Relaxed crystal structures

KCuFeSe2 (Cccm), relaxed in r2SCAN:
{"group": "Cccm", "cell": {"a": 13.866, "b": 5.734, "c": 5.548}, "sites": [["Fe", "4a", 0, 0, 0.25], ["Cu", "4b", 0, 0.5, 0.25], ["K", "4f", 0.25, 0.75, 0], ["Se", "8l", 0.1068, 0.2472, 0]]}

KCuMnSe2 (Cccm), relaxed in r2SCAN:
{"group": "Cccm", "cell": {"a": 13.85, "b": 5.673, "c": 5.817}, "sites": [["Mn", "4a", 0, 0, 0.25], ["Cu", "4b", 0, 0.5, 0.25], ["K", "4f", 0.25, 0.75, 0], ["Se", "8l", 0.107, 0.2517, 0]]}

CuFeSeS (Cmm2), relaxed in r2SCAN:
{"group": "Cmm2", "cell": {"a": 7.808, "b": 7.571, "c": 5.471}, "sites": [["Fe", "2a", 0, 0, 0], ["Fe", "2a", 0, 0, 0.4932], ["Cu", "4c", 0.25, 0.25, 0.014], ["S", "4d", 0.2318, 0, 0.2479], ["Se", "4e", 0, 0.2562, 0.7451]]}

KCuMn3Se4 (Cmme), relaxed in r2SCAN:
{"group": "Cmme", "cell": {"a": 5.842, "b": 14.124, "c": 11.508}, "sites": [["Cu", "4a", 0.25, 0, 0], ["Mn", "4b", 0.25, 0, 0.5], ["Mn", "8l", 0.25, 0, 0.2406], ["Se", "8m", 0, 0.1057, 0.1209], ["Se", "8m", 0, 0.8985, 0.3723], ["K", "4g", 0, 0.25, 0.8668]]}

NaCuMnSe2 (P21/m), relaxed in r2SCAN:
{"group": "P2_1/m", "cell": {"a": 7.082, "b": 4.091, "c": 7.163, "beta": 89.13}, "sites": [["Na", "2e", 0.2619, 0.25, -0.001], ["Mn", "2e", 0.9011, 0.25, 0.3787], ["Cu", "2e", 0.5621, 0.25, 0.602], ["Se", "2e", 0.5765, 0.25, 0.2558], ["Se", "2e", 0.9084, 0.25, 0.7307]]}

NaCuMnSe2 (P4/nmm), relaxed in r2SCAN:
{"group": "P4/nmm", "origin": 2, "cell": {"a": 4.058, "c": 13.772}, "sites": [["Cu", "2a", 0.75, 0.25, 0], ["Mn", "2b", 0.75, 0.25, 0.5], ["Se", "2c", 0.25, 0.25, 0.109], ["Na", "2c", 0.25, 0.25, 0.8284], ["Se", "2c", 0.25, 0.25, 0.6068]]}

KCuCoSe2 (Cccm), relaxed in r2SCAN:
{"group": "Cccm", "cell": {"a": 13.631, "b": 5.655, "c": 5.699}, "sites": [["Co", "4a", 0, 0, 0.25], ["Cu", "4b", 0, 0.5, 0.25], ["K", "4f", 0.25, 0.75, 0], ["Se", "8l", 0.1046, 0.2409, 0]]}

LiCuMn3Se4 (Pccm), relaxed in r2SCAN:
{"group": "Pccm", "cell": {"a": 11.586, "b": 5.884, "c": 5.994}, "sites": [["Cu", "2e", 0, 0, 0.25], ["Li", "2g", 0, 0.5, 0.25], ["Mn", "2f", 0.5, 0, 0.25], ["Mn", "4i", 0.2448, 0, 0.25], ["Se", "4q", 0.1215, 0.2446, 0], ["Se", "4q", 0.3719, 0.7607, 0]]}

TlCuMn3Se4 (Cmme), relaxed in r2SCAN:
{"group": "Cmme", "cell": {"a": 5.842, "b": 13.923, "c": 11.536}, "sites": [["Cu", "4a", 0.25, 0, 0], ["Mn", "4b", 0.25, 0, 0.5], ["Mn", "8l", 0.25, 0, 0.2413], ["Se", "8m", 0, 0.1067, 0.1211], ["Se", "8m", 0, 0.8972, 0.3723], ["Tl", "4g", 0, 0.25, 0.8751]]}

NaCuMn3Se4 (Cmme), relaxed in r2SCAN:
{"group": "Cmme", "cell": {"a": 5.792, "b": 13.5, "c": 11.384}, "sites": [["Cu", "4a", 0.25, 0, 0], ["Mn", "4b", 0.25, 0, 0.5], ["Mn", "8l", 0.25, 0, 0.2397], ["Se", "8m", 0, 0.1125, 0.1199], ["Se", "8m", 0, 0.8928, 0.3709], ["Na", "4g", 0, 0.25, 0.8755]]}
